Relaxed structures: Im-3m Na(110) on Fm-3m ZrB12(110)

6 cells of Na(110) on 2 of ZrB12(110), with [1-1-1] along [001]; the film is strained by +2.0% and +2.0% in the plane and −1.5% along its normal. The learned potential PET-MAD placed the film on the substrate, for up to three pairs of terminations. DFT then relaxed up to 6 Å on each side of the interface, with the rest of the substrate held and the rest of the film rigid, and the same atoms of each slab alone.

The interface (B96Na24Zr8), relaxed in r2SCAN+rVV10:
128
Lattice="0 7.3882 0 -10.4484 0 0 0 0 33.6" pbc="T T F"
B -9.493 2.855 6.949
B -4.269 2.855 6.949
B -5.806 2.159 7.005
B -0.582 2.159 7.005
B -9.492 4.536 6.95
B -4.267 4.536 6.95
B -5.808 5.229 7.009
B -0.583 5.229 7.009
B -8.259 7.387 6.979
B -3.035 7.387 6.979
B -6.88 0.967 7.394
B -1.656 0.967 7.394
B -6.881 6.423 7.389
B -1.657 6.423 7.389
B -8.663 1.476 7.633
B -3.439 1.476 7.633
B -8.661 5.909 7.638
B -3.436 5.909 7.638
B -5.575 3.694 7.696
B -0.351 3.694 7.696
B -9.474 7.387 8.335
B -4.25 7.387 8.335
B -5.954 7.387 8.515
B -0.729 7.387 8.515
Zr -7.81 3.698 8.751
Zr -2.586 3.698 8.751
B -6.93 1.243 9.345
B -1.706 1.243 9.345
B -6.932 6.145 9.344
B -1.708 6.145 9.344
B -8.691 1.289 9.396
B -3.467 1.289 9.396
B -5.328 3.696 9.41
B -0.104 3.696 9.41
B -8.691 6.097 9.398
B -3.466 6.097 9.398
B -9.567 2.46 10.238
B -4.343 2.46 10.238
B -9.569 4.931 10.242
B -4.344 4.931 10.242
B -7.851 -0.001 10.25
B -2.626 -0.001 10.25
B -6.112 2.402 10.262
B -0.888 2.402 10.262
B -6.115 4.986 10.261
B -0.891 4.986 10.261
Zr -5.224 0 11.134
Zr 0 0 11.134
B -8.676 3.694 11.134
B -6.997 3.694 11.134
B -3.452 3.694 11.134
B -1.772 3.694 11.134
B -7.846 0 11.934
B -2.622 0 11.933
B -9.573 2.462 12.034
B -6.127 2.467 12.047
B -4.349 2.462 12.033
B -0.903 2.467 12.047
B -9.573 4.926 12.035
B -6.128 4.923 12.046
B -4.349 4.926 12.034
B -0.903 4.922 12.047
B -8.744 1.261 12.84
B -6.984 1.273 12.832
B -3.52 1.26 12.838
B -1.76 1.273 12.831
B -8.744 6.128 12.839
B -6.984 6.117 12.832
B -3.52 6.128 12.838
B -1.76 6.116 12.832
B -10.442 3.694 12.985
B -5.219 3.694 12.984
Zr -7.835 3.695 13.517
Zr -2.612 3.694 13.515
B -9.656 0 13.64
B -6.12 0.001 13.647
B -4.431 0 13.638
B -0.896 0.001 13.646
B -7 1.224 14.616
B -1.775 1.224 14.613
B -7 6.165 14.614
B -1.775 6.165 14.613
B -8.763 1.113 14.668
B -3.538 1.115 14.664
B -10.36 3.693 14.74
B -5.137 3.694 14.738
B -8.762 6.275 14.668
B -3.538 6.274 14.664
B -6.113 2.364 15.528
B -0.89 2.363 15.527
B -6.114 5.024 15.526
B -0.889 5.025 15.526
B -7.775 0 15.568
B -2.551 0.001 15.564
B -9.651 2.299 15.568
B -4.426 2.301 15.562
B -9.651 5.087 15.564
B -4.426 5.088 15.56
Zr -5.33 -0.001 15.944
Zr -0.106 0 15.946
B -8.759 3.693 15.882
B -7.055 3.693 15.917
B -3.533 3.695 15.875
B -1.833 3.695 15.913
Na -2.672 1.716 17.534
Na -7.896 5.643 17.548
Na -2.66 5.686 17.539
Na -7.864 1.735 17.567
Na -5.249 3.712 17.82
Na -0.079 3.68 17.831
Na -9.718 0.098 20.398
Na -5.792 6.838 20.415
Na -2.506 1.577 21
Na -2.448 5.196 21.007
Na -5.935 3.036 21.093
Na -9.375 3.843 21.078
Na -4.176 0.304 23.802
Na -7.659 1.536 23.802
Na -0.693 2.767 23.802
Na -4.176 3.999 23.802
Na -7.659 5.23 23.802
Na -0.693 6.461 23.802
Na -9.4 0.309 26.714
Na -2.435 1.54 26.714
Na -5.917 2.771 26.714
Na -9.4 4.003 26.714
Na -2.435 5.234 26.714
Na -5.917 6.465 26.714

The strained slab of Im-3m Na(110) alone (Na24), relaxed in r2SCAN+rVV10:
24
Lattice="0 7.3882 0 -10.4484 0 0 0 0 22.4" pbc="T T F"
Na -4.084 0.248 6.901
Na -7.564 1.481 6.913
Na -0.596 2.715 6.905
Na -4.086 3.943 6.908
Na -7.568 5.174 6.905
Na -0.601 6.409 6.914
Na -9.31 0.258 9.695
Na -2.343 1.48 9.687
Na -5.828 2.725 9.697
Na -9.313 3.953 9.691
Na -2.347 5.174 9.693
Na -5.827 6.418 9.687
Na -4.085 0.259 12.641
Na -7.567 1.49 12.641
Na -0.602 2.722 12.641
Na -4.085 3.953 12.641
Na -7.567 5.184 12.641
Na -0.602 6.416 12.641
Na -9.309 0.263 15.554
Na -2.343 1.494 15.554
Na -5.826 2.726 15.554
Na -9.309 3.957 15.554
Na -2.343 5.188 15.554
Na -5.826 6.42 15.554

The interface (B96Na24Zr8), relaxed in r2SCAN+rVV10:
128
Lattice="0 7.3882 0 -10.4484 0 0 0 0 33.6" pbc="T T F"
B -7.223 3.687 6.926
B -1.998 3.687 6.926
B -8.867 3.691 7.018
B -3.642 3.691 7.018
Zr -5.438 7.382 6.99
Zr -0.214 7.382 6.99
B -9.747 2.266 7.354
B -4.523 2.266 7.354
B -6.177 2.465 7.423
B -0.953 2.465 7.423
B -6.179 4.912 7.441
B -0.955 4.912 7.441
B -9.746 5.113 7.359
B -4.522 5.113 7.359
B -7.683 0 7.516
B -2.458 0 7.516
B -8.845 1.055 8.222
B -3.62 1.055 8.222
B -8.843 6.328 8.226
B -3.619 6.328 8.226
B -10.222 3.69 8.286
B -4.998 3.69 8.286
B -7.064 1.338 8.389
B -1.84 1.338 8.389
B -7.061 6.052 8.393
B -1.837 6.052 8.393
B -9.698 0.001 9.312
B -6.177 0.001 9.27
B -4.474 0.001 9.312
B -0.952 0.001 9.27
Zr -7.777 3.704 9.469
Zr -2.553 3.704 9.469
B -10.39 3.694 10.012
B -5.166 3.694 10.012
B -8.738 1.268 10.072
B -6.986 1.288 10.145
B -3.514 1.268 10.072
B -1.761 1.288 10.145
B -8.736 6.122 10.073
B -6.984 6.105 10.15
B -3.512 6.122 10.073
B -1.76 6.105 10.15
B -9.559 2.446 10.945
B -4.335 2.446 10.945
B -6.102 2.469 10.947
B -0.878 2.469 10.947
B -9.558 4.944 10.946
B -6.101 4.921 10.948
B -4.334 4.944 10.946
B -0.877 4.921 10.948
B -7.863 0.002 10.994
B -2.639 0.002 10.994
Zr -10.443 0.009 11.677
Zr -5.322 7.356 11.668
B -3.412 3.686 11.834
B -8.688 3.705 11.907
B -6.983 3.693 11.876
B -1.714 3.696 11.912
B -7.757 0.033 12.732
B -0.852 2.336 12.681
B -9.559 2.353 12.672
B -6.084 4.948 12.737
B -9.548 5.063 12.686
B -0.841 5.069 12.682
B -6.106 2.426 12.765
B -4.281 2.506 12.816
B -4.267 4.843 12.819
B -2.838 7.387 12.797
B -10.431 3.704 13.398
B -8.78 1.148 13.571
B -1.634 1.079 13.565
B -6.986 6.116 13.565
B -8.779 6.287 13.608
B -1.614 6.33 13.567
B -7.027 1.361 13.736
B -5.273 3.669 13.66
B -3.344 5.985 13.748
B -3.365 1.385 13.799
Zr -2.353 3.719 14.247
B -4.313 7.335 14.199
B -6.03 7.364 14.25
Zr -7.939 3.809 14.26
B -9.544 0.075 14.86
B -0.884 0.053 14.863
B -10.426 3.689 15.008
B -8.478 1.511 15.306
B -1.931 1.462 15.321
B -5.415 3.635 15.309
B -8.702 6.022 15.428
B -1.8 5.98 15.354
B -6.9 6.341 15.394
B -3.74 0.947 15.54
B -6.648 0.989 15.531
B -3.601 6.336 15.546
B -6.087 4.991 15.936
B -8.064 0.042 16.098
B -5.135 1.957 16.13
B -9.501 2.775 16.062
B -0.9 2.762 16.064
B -0.868 4.648 16.054
B -9.552 4.655 16.079
B -2.33 0.009 16.188
B -4.47 4.978 16.277
B -4.725 3.455 16.842
Na -10.361 0.188 17.378
Na -7.295 2.808 17.487
Na -5.58 7.063 17.583
Na -2.812 1.94 17.882
Na -2.575 5.346 17.903
Na -10.266 3.776 18.421
Na -4.896 3.885 20.257
Na -8.259 1.504 20.816
Na -8.143 5.339 20.833
Na -1.223 6.584 20.927
Na -4.677 0.245 21.036
Na -1.423 2.834 21.202
Na -9.972 0.316 23.788
Na -3.006 1.548 23.788
Na -6.489 2.779 23.788
Na -9.972 4.01 23.788
Na -3.006 5.242 23.788
Na -6.489 6.473 23.788
Na -4.747 0.32 26.701
Na -8.23 1.552 26.701
Na -1.265 2.783 26.701
Na -4.747 4.014 26.701
Na -8.23 5.246 26.701
Na -1.265 6.477 26.701

The interface (B96Na24Zr8), relaxed in r2SCAN+rVV10:
128
Lattice="0 7.3882 0 -10.4484 0 0 0 0 34.56" pbc="T T F"
B -6.341 2.263 6.947
B -1.117 2.263 6.947
B -6.343 5.123 6.944
B -1.119 5.123 6.944
B -5.67 3.695 7.198
B -0.446 3.695 7.198
B -7.144 0.968 7.5
B -1.92 0.968 7.5
B -7.145 6.417 7.504
B -1.921 6.417 7.504
B -5.874 0 8.284
B -0.65 0 8.284
B -9.378 0.001 8.396
B -4.153 0.001 8.396
Zr -7.708 3.701 8.572
Zr -2.484 3.701 8.572
B -8.497 1.344 8.888
B -3.273 1.344 8.888
B -5.262 3.696 8.924
B -0.038 3.696 8.924
B -8.497 6.047 8.889
B -3.273 6.047 8.889
B -6.834 1.196 9.215
B -1.61 1.196 9.215
B -6.834 6.194 9.22
B -1.61 6.194 9.22
B -9.444 2.566 9.806
B -4.22 2.566 9.806
B -9.446 4.825 9.809
B -4.221 4.825 9.809
B -7.979 0.001 9.968
B -2.754 0.001 9.968
B -5.999 2.428 9.989
B -0.775 2.428 9.989
B -6 4.963 9.991
B -0.775 4.963 9.991
B -8.609 3.695 10.884
B -6.921 3.695 10.875
B -3.385 3.695 10.884
B -1.697 3.695 10.875
Zr -5.33 0.005 11.014
Zr -0.106 0.005 11.014
B -7.888 0 11.658
B -2.664 0 11.658
B -9.557 2.42 11.653
B -6.08 2.434 11.742
B -4.333 2.42 11.653
B -0.856 2.434 11.742
B -9.558 4.969 11.653
B -6.081 4.954 11.743
B -4.334 4.969 11.653
B -0.857 4.954 11.743
B -6.976 1.244 12.542
B -3.535 1.246 12.549
B -1.747 1.249 12.532
B -6.977 6.138 12.506
B -8.767 6.158 12.531
B -8.754 1.242 12.566
B -10.392 3.695 12.55
B -5.145 3.696 12.607
B -3.524 6.132 12.584
B -1.751 6.136 12.581
Zr -7.805 3.658 13.287
Zr -2.553 3.715 13.256
B -4.423 7.379 13.444
B -9.662 0.016 13.474
B -0.907 0.019 13.497
B -6.126 7.372 13.465
B -10.373 3.712 14.192
B -6.997 1.308 14.322
B -1.782 1.381 14.33
B -5.03 3.685 14.303
B -7.017 6 14.27
B -8.774 6.136 14.317
B -8.764 1.248 14.426
B -3.557 1.251 14.356
B -1.771 6.075 14.447
B -3.554 6.176 14.459
B -9.506 2.602 15.149
B -6.234 4.685 15.119
B -6.176 2.59 15.153
B -0.89 2.655 15.2
B -0.895 4.754 15.187
B -9.569 4.907 15.171
B -7.774 7.335 15.239
B -2.577 0.062 15.329
B -4.449 2.37 15.302
B -4.425 4.953 15.354
Zr -5.354 0.006 15.728
Zr -0.068 0.068 15.738
B -6.834 3.609 16.538
B -8.728 3.668 16.525
B -5.567 2.25 16.729
B -1.37 3.793 16.72
B -7.43 6.348 16.696
B -2.536 1.093 16.808
B -10.42 4.863 16.784
B -5.973 5.195 16.849
B -8.905 5.487 16.761
B -1.092 1.991 16.943
B -10.102 2.691 16.865
B -3.858 2.284 17.006
B -3.126 3.941 17.01
B -4.329 5.047 17.121
Na -7.951 1.428 17.885
Na -1.994 6.036 18.293
Na -5.047 7.351 18.893
Na -5.258 3.591 18.996
Na -8.546 4.695 19.104
Na -2.033 2.558 19.201
Na -0.002 7.366 21.685
Na -7.039 2.336 21.91
Na -3.422 4.952 21.937
Na -6.926 6.065 22.004
Na -3.529 1.217 22.092
Na -0.006 3.688 22.061
Na -8.704 1.182 24.873
Na -1.739 2.414 24.873
Na -5.222 3.645 24.873
Na -8.704 4.877 24.873
Na -1.739 6.108 24.873
Na -5.222 7.339 24.873
Na -3.48 1.186 27.786
Na -6.963 2.418 27.786
Na -10.446 3.649 27.786
Na -3.48 4.88 27.786
Na -6.963 6.112 27.786
Na -10.446 7.343 27.786
